Relaxed point defects in SiTeAl2 (Pna21)

Each is one defect in a periodic cell, named by the atoms that it adds and removes. Nearby atoms may have rearranged, and its site needn't be the most stable one. Unless it was free, the lattice is the bulk crystal's, which may come from another functional.

One interstitial Si atom (Al24Si13Te12, charge -4), loosely relaxed in r2SCAN:
49
Lattice="-7.2767 0 6.9308 0 -8.388 6.9308 7.2767 8.388 6.9308" pbc="T T T"
Al 0.528 0.827 2.431
Si -0.594 -1.056 3.418
Al 4.16 5.089 5.325
Al -0.492 -0.912 5.844
Al -0.776 -5.602 6.037
Al 2.895 1.251 6.153
Al -0.698 2.976 6.241
Al -4.3 1.311 6.33
Te 0.558 -3.226 6.881
Te -3.042 -1.081 6.946
Si 0.582 0.985 6.889
Si 4.275 3.155 6.85
Al -3.219 -5.163 9.328
Al 0.319 0.697 9.299
Al 4.131 3.352 9.299
Al 0.952 5.864 9.494
Al 0.444 -3.069 9.635
Al 4.145 -1.275 9.648
Al -6.627 -3.006 9.661
Al -3.081 -1.25 9.731
Al 4.366 7.093 9.739
Si -4.319 -3.233 10.349
Si 2.712 -3.1 10.347
Te 2.799 1.09 10.289
Te 6.66 3.12 10.307
Te -0.723 -5.352 10.386
Si -0.769 -1.16 10.382
Te -4.295 1.061 10.373
Si 3.076 5.184 10.428
Te -4.237 -7.405 10.476
Te -0.647 2.82 10.468
Al -4.13 -3.351 12.786
Al -0.431 -1.021 12.802
Al 3.144 4.986 12.832
Al 2.889 1.177 13.05
Al -0.703 2.732 13.158
Te 0.675 -3.24 13.814
Te -3.031 -1.058 13.826
Si 4.237 3.062 13.823
Te 0.608 5.177 13.841
Si -6.614 -7.366 13.867
Si -2.967 -5.149 13.938
Te 4.232 -1.064 13.918
Si 0.655 0.874 13.876
Al 0.738 0.003 16.138
Al -2.682 -4.165 16.202
Si -1.192 -2.522 17.624
Si -1.24 0.029 17.591
Al -0.587 -0.781 19.747

One interstitial Si atom (Al24Si13Te12, charge +1, atomic moments summing to 0.3 μB), loosely relaxed in r2SCAN:
49
Lattice="-7.2767 0 6.9308 0 -8.388 6.9308 7.2767 8.388 6.9308" pbc="T T T"
Al 0.436 0.917 2.394
Si -0.631 -0.995 3.423
Al -0.523 -0.861 5.841
Al 3.059 5.103 5.9
Al 2.96 1.193 6.084
Al -0.815 3.064 6.149
Al -0.731 -5.384 6.196
Te 0.6 -3.075 6.922
Te -3.043 -0.986 6.88
Si 0.563 1.139 6.872
Si 4.259 3.185 6.897
Si 1.97 2.936 7.742
Al -3.192 -5.012 9.329
Al 0.526 0.945 9.347
Al -3.198 3.384 9.341
Al 4.095 3.314 9.383
Al -2.941 -1.224 9.616
Al 0.68 5.506 9.646
Al -6.574 -2.907 9.664
Al 0.672 -2.874 9.674
Al 4.338 -1.251 9.726
Al 4.338 7.169 9.67
Si -0.653 -0.939 10.318
Te -4.281 1.081 10.337
Si 2.994 5.265 10.327
Te -4.275 -7.303 10.37
Te -0.643 -5.179 10.359
Si -4.269 -3.103 10.363
Si 2.968 -3.136 10.399
Te 3.04 1.034 10.445
Te -0.639 3.208 10.379
Te 6.669 3.197 10.39
Al -0.588 -0.695 12.741
Al -4.159 -3.28 12.785
Al 3.116 5.079 12.762
Al -4.406 -7.078 13.108
Al -0.645 2.999 13.106
Al 2.919 1.3 13.175
Si -6.696 -7.299 13.833
Si -3.097 -5.181 13.847
Te 0.465 -2.989 13.809
Si 4.243 3.216 13.834
Te 0.58 5.298 13.841
Te -3.044 -1.003 13.867
Te 4.223 -1.023 13.871
Si 0.612 1.092 13.857
Al 0.457 0.908 16.287
Si -0.64 -0.99 17.315
Al -0.539 -0.805 19.741

One interstitial Si atom (Al24Si13Te12, charge -1, atomic moments summing to 0.4 μB), relaxed in r2SCAN:
49
Lattice="-7.2767 0 6.9308 0 -8.388 6.9308 7.2767 8.388 6.9308" pbc="T T T"
Al 0.461 0.851 2.418
Si -0.604 -1.045 3.472
Al 3.376 5.116 5.799
Al -0.51 -0.811 5.901
Al -0.779 -5.451 6.163
Al 2.742 1.468 6.173
Al -0.975 2.89 6.163
Te 0.526 -3.139 6.917
Te -3.051 -1.011 6.94
Si 4.265 3.197 6.929
Si 0.492 1.138 6.958
Al -3.22 3.262 9.343
Al -3.153 -5.102 9.351
Al 0.525 0.888 9.401
Al 4.084 3.251 9.376
Al -6.582 -2.965 9.669
Al 0.744 -2.927 9.667
Al -2.929 -1.282 9.689
Al 4.382 7.095 9.673
Al 0.857 5.503 9.877
Si -4.267 -3.191 10.349
Si 3.084 -3.152 10.319
Te -4.269 -7.39 10.357
Te -0.62 -5.232 10.405
Si -0.617 -1.042 10.363
Te -4.301 1.007 10.391
Te 3.034 0.985 10.359
Te 6.672 3.105 10.352
Te -0.625 3.16 10.368
Si 3.154 5.178 10.49
Al -4.2 -3.259 12.781
Al -0.701 -0.961 12.803
Al 3.187 5.042 12.899
Al 2.829 1.242 13.038
Al -4.493 -7.196 13.083
Al -0.732 2.937 13.107
Si -3.283 -5.267 13.848
Te -3.311 -0.853 13.766
Si 0.52 0.979 13.758
Si -6.743 -7.345 13.857
Te 4.346 -0.987 13.858
Si 4.207 3.083 13.865
Te 0.608 5.252 13.851
Si -1.23 -3.279 14.035
Te 1.268 -2.46 14.197
Al -2.361 -2.076 16.04
Al 0.492 0.801 16.184
Si -0.592 -1.031 17.326
Al -0.489 -0.847 19.733

One interstitial Si atom (Al24Si13Te12, charge -3, atomic moments summing to 0.3 μB), loosely relaxed in r2SCAN:
49
Lattice="-7.2767 0 6.9308 0 -8.388 6.9308 7.2767 8.388 6.9308" pbc="T T T"
Al 0.52 0.819 2.46
Si -0.607 -1.066 3.429
Al 4.121 5.06 5.347
Al -0.509 -0.851 5.853
Al -0.751 -5.415 6.095
Al 2.883 1.275 6.129
Al -4.35 1.315 6.344
Al -0.703 3.023 6.296
Te 0.572 -3.151 6.908
Te -3.052 -1.044 6.949
Si 0.589 1.033 6.909
Si 4.254 3.158 6.894
Al -3.215 -5.133 9.334
Al 0.435 0.667 9.317
Al 4.109 3.39 9.331
Al 0.873 5.932 9.503
Al 4.186 -1.415 9.597
Al 0.416 -3.096 9.683
Al -6.643 -3.014 9.657
Al -3.087 -1.244 9.721
Al 4.371 7.077 9.718
Si -4.331 -3.222 10.343
Te 2.953 1.047 10.284
Te 6.637 3.106 10.315
Te -0.734 -5.376 10.429
Si 2.691 -3.171 10.356
Si -0.768 -1.156 10.365
Te -4.293 1.078 10.351
Si 2.994 5.234 10.429
Te -4.199 -7.397 10.468
Te -0.775 2.637 10.551
Si -1.243 5.565 10.613
Al -4.135 -3.326 12.77
Al -0.448 -0.997 12.78
Al 3.107 5.048 12.843
Al 2.939 1.223 13.024
Al -0.728 2.756 13.207
Te 0.705 -3.176 13.818
Te -3.033 -1.04 13.81
Si 0.694 0.906 13.801
Si 4.235 3.129 13.827
Te 0.563 5.234 13.816
Si -6.659 -7.249 13.907
Si -3.001 -5.155 13.894
Te 4.249 -1.05 13.87
Al 0.871 0.135 16.056
Al -2.77 -4.311 16.176
Si -1.003 -0.387 17.489
Al -0.543 -0.712 19.824

One interstitial Al atom (Al25Si12Te12, charge +3), loosely relaxed in r2SCAN:
49
Lattice="-7.2767 0 6.9308 0 -8.388 6.9308 7.2767 8.388 6.9308" pbc="T T T"
Al 0.465 0.915 2.41
Si -0.602 -0.99 3.446
Al -0.515 -0.921 5.867
Al 3.154 5.082 5.877
Al -0.624 3.081 6.126
Al -0.704 -5.472 6.164
Al 2.909 1.216 6.291
Te 0.619 -3.171 6.911
Te -3.095 -1.149 6.892
Si 4.204 3.151 6.922
Si 0.5 1.066 6.968
Al -1.707 1.023 8.198
Al -3.139 -5.054 9.326
Al 4.191 3.398 9.348
Al 0.742 1.01 9.462
Al -3.149 3.41 9.454
Al 0.665 -2.856 9.61
Al 0.743 5.541 9.611
Al -6.528 -2.902 9.696
Al -2.994 -1.197 9.71
Al 4.405 -1.229 9.693
Al 4.367 7.153 9.676
Si -0.614 -0.837 10.268
Te -4.228 -7.323 10.357
Te -0.602 -5.163 10.359
Si -4.207 -3.186 10.447
Si 2.976 -3.049 10.385
Te 3.184 1.101 10.43
Te -0.563 3.23 10.406
Te 6.725 3.199 10.382
Si 3.024 5.26 10.352
Te -4.3 1.098 10.47
Al 3.054 4.884 12.746
Al -0.562 -0.755 12.758
Al -4.136 -3.38 12.895
Al -4.364 -7.199 13.05
Al 2.942 1.225 13.187
Al -0.747 2.934 13.171
Te 0.611 -3.036 13.784
Si 0.62 1.051 13.834
Si 4.282 3.122 13.847
Si -6.63 -7.347 13.852
Si -2.921 -5.368 13.909
Te -3.05 -1.085 13.881
Te 4.292 -1.057 13.868
Te 0.59 5.215 13.883
Al 0.478 0.891 16.263
Si -0.586 -0.999 17.333
Al -0.458 -0.882 19.764

One interstitial Al atom (Al25Si12Te12, charge +1), loosely relaxed in r2SCAN:
49
Lattice="-7.2767 0 6.9308 0 -8.388 6.9308 7.2767 8.388 6.9308" pbc="T T T"
Al 0.489 0.884 2.423
Si -0.596 -1.01 3.466
Al -0.507 -0.89 5.895
Al 3.17 5.079 5.892
Al -0.721 -5.44 6.19
Al 2.914 1.251 6.225
Al -0.673 3.05 6.155
Te 0.622 -3.147 6.934
Te -3.103 -1.116 6.895
Si 0.557 1.066 6.943
Si 4.247 3.149 6.906
Al -1.765 1.129 8.205
Al -3.159 -5.03 9.345
Al 4.173 3.362 9.333
Al 0.655 0.906 9.425
Al -3.147 3.419 9.402
Al -6.551 -2.92 9.681
Al 0.712 -2.905 9.67
Al -2.931 -1.242 9.676
Al 4.405 -1.241 9.678
Al 0.751 5.489 9.655
Al 4.374 7.162 9.696
Si -0.607 -0.971 10.328
Si 3.043 5.248 10.348
Te -4.235 -7.313 10.386
Te -0.609 -5.201 10.372
Si -4.254 -3.138 10.391
Si 3.006 -3.077 10.403
Te -4.24 1.079 10.414
Te 3.15 1.078 10.417
Te -0.557 3.202 10.398
Te 6.696 3.169 10.387
Al -4.134 -3.309 12.813
Al -0.5 -0.819 12.777
Al 3.08 4.95 12.753
Al -4.394 -7.13 13.117
Al -0.721 2.942 13.15
Al 2.942 1.253 13.17
Te 0.633 -3.091 13.844
Si 0.628 1.044 13.834
Si -6.675 -7.336 13.86
Si -3.001 -5.241 13.877
Te -3.016 -1.043 13.861
Te 4.272 -1.04 13.877
Si 4.266 3.155 13.856
Te 0.598 5.238 13.862
Al 0.494 0.872 16.269
Si -0.581 -1.021 17.327
Al -0.484 -0.854 19.755

One interstitial Al atom (Al25Si12Te12, charge +2, atomic moments summing to 0.4 μB), loosely relaxed in r2SCAN:
49
Lattice="-7.2767 0 6.9308 0 -8.388 6.9308 7.2767 8.388 6.9308" pbc="T T T"
Al 0.481 0.894 2.414
Si -0.595 -1.005 3.45
Al -0.507 -0.908 5.874
Al 3.158 5.085 5.885
Al -0.652 3.072 6.134
Al -0.712 -5.453 6.176
Al 2.912 1.241 6.262
Te 0.622 -3.158 6.927
Te -3.092 -1.12 6.89
Si 4.223 3.158 6.918
Si 0.524 1.067 6.951
Al -1.733 1.098 8.167
Al -3.148 -5.044 9.338
Al 4.18 3.381 9.346
Al 0.694 0.945 9.449
Al -3.154 3.404 9.43
Al 0.695 -2.89 9.645
Al 0.742 5.509 9.641
Al -6.536 -2.919 9.692
Al -2.948 -1.222 9.692
Al 4.403 -1.24 9.687
Al 4.374 7.155 9.683
Si -0.605 -0.921 10.304
Te -4.228 -7.32 10.372
Te -0.604 -5.189 10.363
Si -4.225 -3.159 10.417
Si 2.993 -3.072 10.393
Te -4.27 1.081 10.444
Te 3.16 1.088 10.422
Te -0.563 3.207 10.402
Te 6.71 3.179 10.383
Si 3.032 5.257 10.355
Al -4.135 -3.331 12.85
Al -0.526 -0.789 12.769
Al 3.067 4.92 12.754
Al -4.383 -7.156 13.08
Al 2.938 1.245 13.181
Al -0.736 2.939 13.165
Te 0.617 -3.065 13.822
Si 0.621 1.048 13.838
Si -6.653 -7.338 13.854
Si -2.967 -5.296 13.888
Te -3.035 -1.058 13.871
Te 4.277 -1.045 13.87
Si 4.276 3.143 13.853
Te 0.594 5.23 13.874
Al 0.49 0.876 16.271
Si -0.587 -1.012 17.331
Al -0.474 -0.863 19.76

Te in place of one Al atom (Al23Si12Te13, charge +1), relaxed in r2SCAN:
48
Lattice="-7.2767 0 6.9308 0 -8.388 6.9308 7.2767 8.388 6.9308" pbc="T T T"
Te 0.505 1.082 2.543
Si -0.731 -1.026 3.412
Al -0.507 -0.829 5.872
Al 3.121 4.993 5.893
Al -0.774 -5.391 6.235
Al 3.016 1.227 6.201
Al -0.762 2.96 6.207
Al -4.36 1.23 6.304
Si 0.663 1.071 6.801
Te 0.604 -3.137 6.905
Te -3.009 -1.068 6.938
Si 4.282 3.151 6.949
Al -3.428 -5.034 9.291
Al 0.544 0.869 9.26
Al -3.015 3.251 9.401
Al 4.148 3.336 9.366
Al 0.821 -2.969 9.645
Al -6.574 -2.889 9.624
Al 4.247 7.202 9.585
Al -2.729 -1.392 9.669
Al 4.348 -1.344 9.684
Al 0.743 5.462 9.667
Te 3.066 1.018 10.34
Te -4.334 -7.341 10.439
Te -0.985 -4.944 10.419
Si 3.076 -3.288 10.399
Si -4.302 -3.081 10.403
Si -0.438 -1.068 10.352
Te -0.486 3.152 10.382
Te 6.682 3.195 10.427
Si 3.052 5.261 10.366
Te -3.704 0.925 10.516
Al -4.128 -3.349 12.825
Al -0.475 -0.876 12.794
Al 3.141 5.078 12.784
Al 2.862 1.259 13.068
Al -0.72 2.918 13.118
Si -6.749 -7.389 13.778
Te 4.174 -1.049 13.815
Si 4.179 3.147 13.821
Te 0.605 5.234 13.844
Si -3.051 -5.246 13.898
Te 0.599 -3.164 13.853
Te -2.997 -1.099 13.88
Si 0.597 1.022 13.855
Al 0.436 0.859 16.285
Si -0.635 -1.051 17.318
Al -0.585 -0.943 19.748

Al in place of one Te atom (Al25Si12Te11, charge +1), relaxed in r2SCAN:
48
Lattice="-7.2767 0 6.9308 0 -8.388 6.9308 7.2767 8.388 6.9308" pbc="T T T"
Al 0.515 0.872 2.401
Si -0.626 -1.012 3.425
Al 3.112 4.907 5.805
Al -0.491 -0.897 5.854
Al -0.698 -5.423 6.202
Al -4.264 1.232 6.166
Al 2.917 1.18 6.25
Al -0.6 2.851 6.17
Te 0.627 -3.157 6.931
Te -3.005 -1.083 6.937
Si 4.26 3.089 6.906
Si 0.618 0.931 7.004
Al -3.165 -5.034 9.321
Al 4.094 3.38 9.325
Al -3.124 3.307 9.353
Al 0.488 0.853 9.458
Al 0.6 5.65 9.525
Al 4.34 7.163 9.632
Al 0.709 -2.975 9.676
Al -6.572 -2.915 9.664
Al -2.917 -1.283 9.745
Al 4.316 -1.206 9.725
Si 3.03 -3.168 10.337
Te -0.575 3.214 10.34
Si 2.939 5.296 10.288
Te -4.251 -7.32 10.36
Te -0.614 -5.272 10.38
Si -4.275 -3.167 10.395
Te -4.235 1.033 10.414
Te 3.015 1.09 10.41
Te 6.627 3.226 10.396
Si -0.597 -1.098 10.517
Al -4.115 -3.352 12.822
Al 3.095 5.055 12.76
Al -0.498 -0.832 13.004
Al -0.713 2.968 13.09
Al 2.955 1.237 13.163
Si -6.597 -7.302 13.843
Al 0.61 -3.228 13.782
Te 4.205 -1.113 13.827
Si 4.263 3.176 13.813
Te 0.592 5.256 13.844
Si -2.931 -5.213 13.85
Te -3.036 -1.08 13.909
Si 0.643 1.102 13.868
Al 0.447 0.955 16.303
Si -0.669 -0.919 17.366
Al -0.483 -0.825 19.781

Al in place of one Te atom (Al25Si12Te11, charge +3), relaxed in r2SCAN:
48
Lattice="-7.2767 0 6.9308 0 -8.388 6.9308 7.2767 8.388 6.9308" pbc="T T T"
Al 0.433 0.882 2.379
Si -0.634 -0.995 3.474
Al 3.42 5.17 5.785
Al -0.528 -0.835 5.901
Al 2.899 1.209 6.104
Al -0.899 2.861 6.135
Al -0.724 -5.4 6.202
Te -3.052 -1.005 6.898
Si 4.154 3.151 6.948
Te 0.587 -3.089 6.957
Si 0.61 1.145 6.977
Al 1.619 3.604 7.506
Al -3.196 -5.025 9.329
Al 0.488 0.906 9.441
Al -3.199 3.339 9.397
Al 4.183 3.301 9.439
Al -2.988 -1.238 9.632
Al -6.587 -2.899 9.683
Al 0.669 -2.942 9.706
Al 4.35 -1.237 9.671
Al 0.708 5.367 9.72
Al 4.339 7.172 9.687
Si -0.676 -1.03 10.331
Si 3.036 5.224 10.345
Te -4.252 -7.315 10.377
Te -0.653 -5.218 10.399
Si -4.287 -3.13 10.363
Si 2.985 -3.114 10.367
Te 3.035 1.042 10.408
Te -4.303 1.059 10.353
Te 6.691 3.158 10.387
Te -0.675 3.155 10.462
Al -0.686 -0.52 12.675
Al -4.19 -3.276 12.778
Al 3.097 5.06 12.815
Al -4.347 -7.083 13.116
Al 2.922 1.303 13.132
Al -0.704 2.972 13.196
Si -6.653 -7.311 13.819
Si 4.254 3.191 13.835
Si -3.087 -5.122 13.897
Te -3.081 -1.008 13.857
Te 4.283 -0.985 13.871
Si 0.632 1.06 13.892
Te 0.565 5.272 13.863
Al 0.5 0.864 16.315
Si -0.607 -1.066 17.247
Al -0.462 -0.829 19.688

Al in place of one Te atom (Al25Si12Te11, charge -1), relaxed in r2SCAN:
48
Lattice="-7.2767 0 6.9308 0 -8.388 6.9308 7.2767 8.388 6.9308" pbc="T T T"
Al 0.494 0.89 2.415
Si -0.641 -1.027 3.411
Al -0.483 -0.894 5.844
Al 2.937 4.892 5.793
Al -0.691 -5.433 6.197
Al -0.434 2.971 6.208
Al 2.966 1.189 6.251
Te 0.649 -3.162 6.893
Te -3.012 -1.055 6.916
Si 0.666 0.946 6.907
Si 4.214 3.155 6.93
Al 0.463 0.878 9.335
Al -3.119 3.338 9.329
Al -3.145 -5.041 9.355
Al 4.055 3.373 9.359
Al 0.605 5.448 9.553
Al -6.572 -2.941 9.671
Al 0.683 -2.897 9.657
Al -2.918 -1.24 9.676
Al 4.355 -1.224 9.712
Al 4.308 7.116 9.66
Si 3.005 -3.153 10.323
Te -4.253 -7.327 10.381
Te -0.593 -5.228 10.387
Si -4.256 -3.139 10.388
Si -0.63 -0.989 10.388
Te -4.246 1.056 10.387
Te 3 1.065 10.411
Te -0.623 3.144 10.437
Te 6.638 3.159 10.38
Si 2.931 5.263 10.397
Al -4.051 -3.31 12.82
Al -0.353 -0.941 12.835
Al 3.138 5.041 12.808
Al -4.26 -7.099 13.115
Al -0.75 2.953 13.149
Al 2.905 1.26 13.185
Si -2.841 -5.182 13.824
Si -6.598 -7.311 13.852
Al 0.468 -3.076 13.95
Te -2.955 -1.05 13.879
Te 4.142 -1.118 13.858
Si 0.592 1.076 13.854
Si 4.281 3.153 13.856
Te 0.599 5.261 13.868
Al 0.444 0.832 16.275
Si -0.628 -1.033 17.395
Al -0.521 -0.826 19.796

Al in place of one Te atom (Al25Si12Te11, charge +2, atomic moments summing to 0.3 μB), loosely relaxed in r2SCAN:
48
Lattice="-7.2767 0 6.9308 0 -8.388 6.9308 7.2767 8.388 6.9308" pbc="T T T"
Al 0.46 0.875 2.365
Si -0.619 -0.997 3.451
Al 3.244 5.139 5.799
Al -0.538 -0.794 5.873
Al 2.891 1.213 6.143
Al -0.802 2.965 6.132
Al -0.718 -5.39 6.198
Te 0.582 -3.07 6.936
Te -3.042 -0.991 6.922
Si 0.596 1.139 6.988
Si 4.124 3.164 6.962
Al 1.6 3.59 7.586
Al -3.188 -5.032 9.333
Al 0.492 0.899 9.433
Al -3.181 3.345 9.371
Al 4.123 3.319 9.432
Al -6.588 -2.921 9.681
Al 0.678 -2.946 9.688
Al -2.977 -1.237 9.66
Al 4.358 -1.246 9.674
Al 0.75 5.316 9.682
Al 4.358 7.175 9.67
Si 2.99 -3.124 10.346
Te -4.255 -7.321 10.372
Te -0.636 -5.228 10.377
Si -4.284 -3.138 10.367
Si -0.662 -1.04 10.351
Te 3.032 1.036 10.413
Te -4.29 1.069 10.367
Te 6.671 3.15 10.384
Si 3.056 5.264 10.392
Te -0.676 3.142 10.476
Al -0.662 -0.537 12.693
Al -4.181 -3.288 12.786
Al 3.125 5.08 12.833
Al -4.342 -7.078 13.11
Al 2.914 1.303 13.139
Al -0.752 3 13.192
Si -6.655 -7.314 13.8
Si 4.258 3.186 13.84
Si -3.042 -5.137 13.872
Te -3.07 -1.016 13.857
Te 4.246 -1.016 13.85
Si 0.613 1.1 13.892
Te 0.571 5.278 13.862
Al 0.485 0.853 16.313
Si -0.588 -1.111 17.226
Al -0.481 -0.838 19.67

Te in place of one Si atom (Al48Si23Te25, charge +2), relaxed in r2SCAN:
96
Lattice="7.2767 8.388 -6.9308 -7.2767 -8.388 -6.9308 -14.5533 8.388 0" pbc="T T T"
Al -6.812 0.861 -11.447
Al -10.427 3.315 -11.446
Al -3.195 3.339 -11.426
Al -2.964 -1.237 -11.105
Al 0.499 0.87 -11.121
Al -13.829 5.417 -11.098
Al -6.578 5.437 -11.121
Al -10.187 7.1 -11.105
Si -4.268 -3.16 -10.427
Si -7.914 -1.035 -10.412
Te -11.526 1.04 -10.406
Te -4.27 1.049 -10.401
Te -15.167 3.132 -10.407
Te -7.895 3.143 -10.405
Te -0.635 3.176 -10.395
Si -11.528 5.214 -10.406
Si -4.272 5.243 -10.401
Si -15.205 7.29 -10.392
Si -7.891 7.351 -10.405
Te -11.484 9.446 -10.392
Al -11.413 -3.323 -7.982
Al -4.096 -3.322 -8.013
Al -14.98 -0.868 -7.999
Al -7.777 -0.825 -7.994
Al -11.371 5.033 -7.98
Al 3.14 5.023 -7.981
Al -4.126 5.056 -7.975
Al -15.034 7.508 -7.957
Al -7.741 7.523 -7.98
Al -0.495 7.536 -7.98
Al -8.112 -5.189 -7.769
Al -18.599 1.223 -7.756
Al -11.608 1.245 -7.667
Al -4.349 1.259 -7.655
Al -15.22 2.938 -7.663
Al -7.974 2.941 -7.662
Al -4.333 9.636 -7.666
Al -7.982 11.287 -7.67
Al -0.701 11.325 -7.67
Al -0.706 2.945 -7.626
Al -11.595 9.621 -7.623
Si 0.636 1.032 -6.953
Si -3.015 3.155 -6.951
Te -6.653 -7.346 -6.934
Si -10.344 -5.248 -6.923
Te -13.936 -3.157 -6.933
Te -6.629 -3.121 -6.937
Te -17.541 -1.096 -6.938
Te -10.296 -1.06 -6.939
Te -3.022 -1.051 -6.942
Si -13.911 1.032 -6.944
Si -6.648 1.038 -6.939
Si -10.277 3.137 -6.947
Si -17.533 3.202 -6.929
Te -13.914 5.238 -6.942
Te -6.656 5.237 -6.938
Te 0.618 5.245 -6.943
Te -10.283 7.322 -6.946
Te -3.025 7.334 -6.94
Te 4.234 7.338 -6.93
Si -6.633 9.416 -6.944
Si 0.62 9.421 -6.941
Si -10.278 11.538 -6.95
Si -3.003 11.532 -6.94
Te -6.634 13.595 -6.925
Al -14.051 0.841 -4.522
Al -6.814 0.859 -4.518
Al 0.491 0.855 -4.525
Al -10.427 3.316 -4.525
Al -3.197 3.346 -4.532
Al -17.681 3.357 -4.5
Al -6.777 9.231 -4.521
Al -10.408 11.744 -4.529
Al -6.562 -2.911 -4.173
Al -10.216 -1.255 -4.198
Al -2.959 -1.245 -4.203
Al -13.839 5.417 -4.208
Al -6.573 5.435 -4.2
Al 0.71 5.481 -4.206
Al -10.179 7.091 -4.213
Al -2.939 7.132 -4.201
Si -4.261 -3.155 -3.474
Si -7.915 -1.034 -3.474
Te -11.526 1.046 -3.474
Te -4.262 1.05 -3.493
Te -15.16 3.132 -3.478
Te -7.895 3.143 -3.478
Te -0.618 3.153 -3.513
Si -11.538 5.219 -3.503
Si -4.269 5.238 -3.474
Si -15.183 7.338 -3.535
Si -7.89 7.345 -3.485
Te -11.507 9.429 -3.504
Al -11.373 5.012 -1.092
Al -15.165 7.276 -1.13
Al -4.374 1.249 -0.772

Si in place of one Te atom (Al48Si25Te23, charge -2), relaxed in r2SCAN:
96
Lattice="7.2767 8.388 -6.9308 -7.2767 -8.388 -6.9308 -14.5533 8.388 0" pbc="T T T"
Al -6.803 0.813 -11.467
Al 0.449 0.879 -11.429
Al -10.436 3.333 -11.439
Al -3.141 3.329 -11.425
Al -2.948 -1.28 -11.127
Al -13.862 5.45 -11.111
Al -6.57 5.439 -11.107
Al -10.226 7.146 -11.105
Si -4.334 -3.141 -10.413
Si -7.867 -1.096 -10.414
Te -11.532 1.043 -10.398
Te -4.261 1.043 -10.395
Te -15.188 3.143 -10.397
Te -7.895 3.13 -10.401
Te -0.624 3.151 -10.372
Si -11.549 5.231 -10.401
Si -4.263 5.227 -10.385
Si -7.91 7.346 -10.399
Si -15.194 7.351 -10.398
Te -11.55 9.442 -10.388
Al -11.387 -3.347 -7.979
Al -4.134 -3.338 -7.999
Al -15.034 -0.866 -7.971
Al -7.74 -0.87 -8.001
Al -11.397 5.05 -7.969
Al -7.764 7.526 -7.965
Al -15.049 7.565 -7.97
Al -4.088 5.035 -7.946
Al 2.863 5.045 -7.874
Al -0.339 7.289 -7.887
Al -7.99 -5.447 -7.674
Al -11.621 1.239 -7.651
Al -18.912 1.265 -7.655
Al -4.334 1.268 -7.643
Al -15.268 2.942 -7.648
Al -7.979 2.925 -7.648
Al -4.338 9.606 -7.633
Al 2.925 9.624 -7.62
Al -11.659 9.677 -7.61
Al -8.019 11.324 -7.639
Al -0.701 11.288 -7.645
Al -0.567 3.187 -7.54
Si 0.605 9.374 -6.965
Si -10.319 11.592 -6.964
Si -6.66 -7.349 -6.93
Si -10.293 -5.241 -6.926
Te -13.936 -3.156 -6.93
Te -6.663 -3.155 -6.936
Te -10.291 -1.054 -6.929
Te -3.033 -1.061 -6.924
Te -17.58 -1.046 -6.928
Si -13.932 1.036 -6.935
Si -6.646 1.025 -6.933
Si 0.576 1.079 -6.94
Si -10.292 3.146 -6.939
Si -2.96 3.132 -6.945
Si -17.575 3.16 -6.933
Te -13.94 5.247 -6.938
Te -6.663 5.233 -6.932
Si 0.606 5.246 -6.94
Te -10.309 7.344 -6.928
Te -2.999 7.333 -6.935
Te 4.239 7.314 -6.937
Si -6.66 9.432 -6.938
Si -3.016 11.53 -6.939
Te -6.661 13.628 -6.937
Al -6.797 0.821 -4.503
Al -14.076 0.857 -4.503
Al 0.446 0.869 -4.517
Al -10.438 3.333 -4.507
Al -3.146 3.328 -4.522
Al -17.743 3.362 -4.502
Al 0.705 5.444 -4.494
Al -6.801 9.248 -4.507
Al -10.471 11.768 -4.536
Al -6.578 -2.945 -4.173
Al -10.176 -1.274 -4.168
Al -2.956 -1.282 -4.163
Al -13.863 5.45 -4.182
Al -6.57 5.441 -4.182
Al -10.224 7.144 -4.18
Al -2.897 7.12 -4.199
Te -11.531 1.041 -3.464
Te -4.259 1.047 -3.457
Te -15.183 3.141 -3.466
Te -7.899 3.135 -3.469
Te -0.614 3.162 -3.469
Si -11.55 5.232 -3.472
Si -4.259 5.232 -3.477
Si -15.192 7.349 -3.466
Si -7.909 7.346 -3.471
Te -11.545 9.446 -3.473
Si -4.28 -3.164 -3.413
Si -7.893 -1.038 -3.418
Al -11.398 5.044 -1.04
Al -15.069 7.54 -1.033
